Relaxed structures from a DFT study of one Ag atom on free-standing pristine graphene, at 2% biaxial tension

They can include metastable forms and reference structures, such as a clean host or a free molecule. Learned potentials proposed many of the starting structures, and made any amorphous part.

A slab (AgC72, net moment 1 μB), relaxed in r2SCAN+rVV10:
73
Lattice="15.0231 0 0 -7.5115 13.0104 0 0 0 14" pbc="T T F"
C 1.234 0.738 5.648
C 3.738 0.733 5.648
C 6.242 0.733 5.649
C 8.745 0.733 5.649
C 11.249 0.733 5.648
C 13.752 0.733 5.648
C -0.02 1.457 5.645
C 2.486 1.457 5.646
C 4.989 1.456 5.649
C 7.493 1.456 5.649
C 9.997 1.456 5.649
C 12.5 1.456 5.649
C -0.019 2.902 5.646
C 2.486 2.902 5.647
C 4.989 2.901 5.649
C 7.493 2.901 5.649
C 9.997 2.901 5.649
C 12.501 2.901 5.648
C -1.271 3.624 5.647
C 1.233 3.624 5.647
C 3.738 3.624 5.648
C 6.241 3.624 5.649
C 8.745 3.624 5.649
C 11.249 3.624 5.649
C -1.27 5.07 5.648
C 1.234 5.07 5.648
C 3.738 5.07 5.649
C 6.241 5.069 5.649
C 8.745 5.069 5.649
C 11.249 5.069 5.649
C -2.522 5.792 5.649
C -0.019 5.792 5.648
C 2.485 5.792 5.648
C 4.989 5.792 5.649
C 7.493 5.792 5.649
C 9.997 5.792 5.649
C -2.522 7.237 5.649
C -0.018 7.238 5.649
C 2.485 7.238 5.649
C 4.989 7.237 5.649
C 7.493 7.238 5.649
C 9.997 7.237 5.649
C -3.774 7.96 5.648
C -1.27 7.961 5.649
C 1.233 7.961 5.649
C 3.737 7.961 5.649
C 6.241 7.96 5.648
C 8.745 7.96 5.649
C -3.773 9.405 5.647
C -1.27 9.406 5.649
C 1.234 9.406 5.649
C 3.737 9.406 5.648
C 6.24 9.405 5.647
C 8.745 9.405 5.649
C -5.025 10.127 5.646
C -2.522 10.129 5.648
C -0.018 10.129 5.649
C 2.485 10.129 5.648
C 4.989 10.129 5.647
C 7.492 10.127 5.646
C -5.022 11.572 5.649
C -2.521 11.574 5.647
C -0.018 11.574 5.649
C 2.485 11.574 5.648
C 4.988 11.574 5.646
C 7.489 11.572 5.648
C -3.772 12.297 5.646
C -1.27 12.297 5.648
C 1.233 12.297 5.649
C 3.737 12.297 5.647
C 6.239 12.297 5.646
C -6.278 12.297 5.665
Ag -6.27 12.307 8.355

A slab (AgC72, net moment 1 μB), relaxed in r2SCAN+rVV10:
73
Lattice="15.0231 0 0 -7.5115 13.0104 0 0 0 14" pbc="T T F"
C 1.252 0.726 5.642
C 3.755 0.725 5.645
C 6.258 0.725 5.647
C 8.762 0.725 5.647
C 11.266 0.725 5.645
C 13.769 0.726 5.643
C -0.002 1.448 5.645
C 2.503 1.448 5.644
C 5.006 1.448 5.646
C 7.51 1.448 5.647
C 10.014 1.448 5.647
C 12.517 1.448 5.644
C -0.001 2.893 5.646
C 2.503 2.894 5.645
C 5.006 2.893 5.646
C 7.51 2.893 5.647
C 10.014 2.893 5.647
C 12.518 2.894 5.646
C -1.254 3.616 5.646
C 1.251 3.616 5.646
C 3.754 3.616 5.646
C 6.258 3.616 5.647
C 8.762 3.616 5.648
C 11.266 3.616 5.647
C -1.253 5.061 5.647
C 1.251 5.061 5.647
C 3.754 5.061 5.647
C 6.258 5.061 5.647
C 8.762 5.061 5.647
C 11.266 5.061 5.647
C -2.506 5.785 5.647
C -0.002 5.785 5.647
C 2.502 5.784 5.647
C 5.006 5.784 5.647
C 7.51 5.784 5.647
C 10.014 5.784 5.647
C -2.505 7.23 5.647
C -0.001 7.23 5.648
C 2.503 7.23 5.647
C 5.006 7.229 5.646
C 7.51 7.229 5.646
C 10.014 7.229 5.646
C -3.757 7.953 5.647
C -1.253 7.953 5.648
C 1.25 7.953 5.647
C 3.754 7.953 5.646
C 6.258 7.952 5.644
C 8.762 7.952 5.644
C -3.757 9.398 5.647
C -1.253 9.398 5.647
C 1.251 9.398 5.647
C 3.754 9.398 5.646
C 6.257 9.396 5.643
C 8.763 9.396 5.643
C -5.009 10.121 5.645
C -2.505 10.121 5.646
C -0.001 10.121 5.647
C 2.502 10.121 5.647
C 5.006 10.121 5.645
C 7.51 10.116 5.646
C -5.007 11.567 5.643
C -2.505 11.567 5.646
C -0.001 11.567 5.647
C 2.502 11.567 5.646
C 5.005 11.567 5.643
C -6.257 12.292 5.645
C -3.756 12.29 5.644
C -1.253 12.29 5.646
C 1.25 12.29 5.647
C 3.753 12.29 5.644
C 6.254 12.292 5.645
C 7.51 11.567 5.661
Ag 7.516 11.483 8.358

A slab (AgC72, net moment 1 μB), relaxed in r2SCAN+rVV10:
73
Lattice="15.0231 0 0 -7.5115 13.0104 0 0 0 14" pbc="T T F"
C 1.243 0.72 5.649
C 3.746 0.719 5.65
C 6.25 0.719 5.65
C 8.753 0.719 5.649
C 11.257 0.72 5.649
C 13.761 0.724 5.649
C -0.009 1.444 5.647
C 7.501 1.442 5.65
C 10.005 1.442 5.649
C 12.508 1.444 5.646
C -0.01 2.889 5.648
C 2.494 2.888 5.65
C 10.005 2.888 5.649
C 12.509 2.889 5.647
C -1.262 3.611 5.648
C 1.242 3.611 5.649
C 8.753 3.611 5.65
C 11.257 3.611 5.648
C -1.262 5.056 5.649
C 1.242 5.056 5.649
C 3.746 5.056 5.65
C 6.25 5.056 5.65
C 8.754 5.056 5.649
C 11.257 5.056 5.649
C -2.514 5.779 5.649
C -0.01 5.779 5.649
C 2.494 5.779 5.65
C 4.997 5.779 5.65
C 7.501 5.779 5.65
C 10.005 5.779 5.649
C -2.514 7.224 5.649
C -0.01 7.224 5.649
C 2.494 7.224 5.649
C 4.998 7.224 5.649
C 7.502 7.224 5.649
C 10.006 7.224 5.649
C -3.766 7.947 5.649
C -1.262 7.947 5.649
C 1.242 7.947 5.649
C 3.745 7.947 5.648
C 6.249 7.947 5.649
C 8.754 7.947 5.648
C -3.765 9.392 5.649
C -1.262 9.393 5.649
C 1.242 9.392 5.649
C 3.745 9.392 5.647
C 6.25 9.392 5.648
C 8.754 9.392 5.647
C -5.017 10.115 5.648
C -2.514 10.116 5.649
C -0.01 10.116 5.649
C 2.493 10.115 5.647
C 4.996 10.114 5.646
C 7.503 10.114 5.646
C -5.016 11.561 5.648
C -2.514 11.561 5.649
C -0.01 11.561 5.649
C 2.493 11.561 5.647
C 4.993 11.559 5.648
C 7.506 11.559 5.649
C -6.268 12.284 5.647
C -3.765 12.284 5.649
C -1.262 12.284 5.65
C 1.241 12.284 5.648
C 3.743 12.284 5.646
C 2.494 1.442 5.65
C 4.997 1.442 5.65
C 4.998 2.888 5.65
C 7.502 2.888 5.65
C 3.746 3.611 5.65
C 6.249 3.61 5.65
C 6.249 12.284 5.665
Ag 6.267 12.251 8.354

A slab (AgC72, net moment 1 μB), relaxed in r2SCAN+rVV10:
73
Lattice="15.0231 0 0 -7.5115 13.0104 0 0 0 14" pbc="T T F"
C 1.269 0.714 5.645
C 3.772 0.714 5.647
C 6.275 0.714 5.647
C 8.778 0.714 5.647
C 11.281 0.714 5.645
C 0.019 1.439 5.648
C 2.52 1.437 5.646
C 5.023 1.437 5.647
C 7.526 1.437 5.647
C 10.029 1.437 5.646
C 12.53 1.439 5.647
C 0.016 2.884 5.645
C 2.52 2.882 5.647
C 5.023 2.882 5.647
C 7.527 2.882 5.647
C 10.03 2.882 5.646
C 12.533 2.884 5.645
C -1.237 3.606 5.648
C 1.268 3.606 5.646
C 3.771 3.605 5.647
C 6.275 3.605 5.647
C 8.778 3.605 5.647
C 11.282 3.606 5.646
C -1.237 5.051 5.648
C 1.268 5.051 5.647
C 3.771 5.051 5.647
C 6.275 5.05 5.647
C 8.779 5.051 5.647
C 11.282 5.051 5.647
C -2.489 5.774 5.647
C 0.015 5.774 5.648
C 2.519 5.774 5.647
C 5.023 5.773 5.647
C 7.527 5.773 5.647
C 10.03 5.774 5.647
C -2.489 7.219 5.648
C 0.015 7.219 5.648
C 2.519 7.219 5.647
C 5.023 7.219 5.647
C 7.527 7.219 5.647
C 10.031 7.219 5.647
C -3.741 7.942 5.648
C -1.237 7.942 5.648
C 1.267 7.942 5.647
C 3.771 7.941 5.647
C 6.275 7.941 5.647
C 8.779 7.941 5.647
C -3.74 9.387 5.648
C -1.237 9.387 5.648
C 1.267 9.387 5.648
C 3.771 9.387 5.647
C 6.275 9.386 5.646
C 8.779 9.387 5.647
C -4.992 10.11 5.648
C -2.489 10.11 5.648
C 0.015 10.11 5.648
C 2.519 10.11 5.647
C 5.022 10.109 5.645
C 7.527 10.109 5.646
C -4.992 11.555 5.648
C -2.488 11.556 5.648
C 0.015 11.556 5.648
C 2.519 11.555 5.648
C 5.022 11.554 5.645
C 7.528 11.554 5.645
C -6.244 12.278 5.648
C -3.74 12.279 5.648
C -1.237 12.279 5.648
C 1.267 12.279 5.647
C 3.77 12.278 5.647
C 6.275 12.273 5.648
C 13.786 0.714 5.665
Ag 13.812 0.657 8.355

A slab (AgC72, net moment 1 μB), relaxed in r2SCAN+rVV10:
73
Lattice="15.0231 0 0 -7.5115 13.0104 0 0 0 14" pbc="T T F"
Ag -6.258 12.301 5.646
C -6.275 12.296 8.334
C 1.237 0.737 8.351
C 3.742 0.732 8.352
C 6.245 0.732 8.351
C 8.749 0.732 8.351
C 11.252 0.732 8.351
C 13.756 0.732 8.351
C -0.016 1.456 8.354
C 2.49 1.456 8.354
C 4.993 1.455 8.351
C 7.497 1.454 8.351
C 10 1.454 8.35
C 12.504 1.455 8.35
C -0.015 2.901 8.353
C 2.489 2.901 8.353
C 4.993 2.9 8.351
C 7.497 2.9 8.35
C 10.001 2.9 8.35
C 12.504 2.9 8.351
C -1.267 3.623 8.352
C 1.237 3.624 8.352
C 3.741 3.623 8.352
C 6.245 3.623 8.351
C 8.748 3.623 8.35
C 11.252 3.623 8.35
C -1.267 5.069 8.351
C 1.237 5.069 8.351
C 3.741 5.069 8.351
C 6.245 5.068 8.351
C 8.749 5.068 8.35
C 11.253 5.068 8.351
C -2.519 5.791 8.351
C -0.015 5.792 8.351
C 2.489 5.792 8.351
C 4.993 5.791 8.351
C 7.496 5.791 8.351
C 10 5.791 8.351
C -2.518 7.237 8.351
C -0.015 7.237 8.351
C 2.489 7.237 8.351
C 4.993 7.237 8.351
C 7.497 7.237 8.351
C 10.001 7.237 8.351
C -3.771 7.959 8.352
C -1.267 7.96 8.351
C 1.237 7.96 8.351
C 3.741 7.96 8.351
C 6.244 7.959 8.352
C 8.748 7.959 8.351
C -3.77 9.404 8.353
C -1.266 9.405 8.352
C 1.237 9.405 8.351
C 3.741 9.405 8.351
C 6.244 9.404 8.353
C 8.749 9.404 8.351
C -5.022 10.126 8.354
C -2.518 10.128 8.352
C -0.015 10.128 8.351
C 2.489 10.128 8.351
C 4.992 10.128 8.352
C 7.495 10.126 8.354
C -5.018 11.571 8.351
C -2.517 11.573 8.353
C -0.015 11.573 8.351
C 2.489 11.573 8.351
C 4.992 11.573 8.353
C 7.492 11.571 8.351
C -3.769 12.296 8.354
C -1.266 12.296 8.352
C 1.237 12.296 8.351
C 3.74 12.296 8.351
C 6.242 12.296 8.353
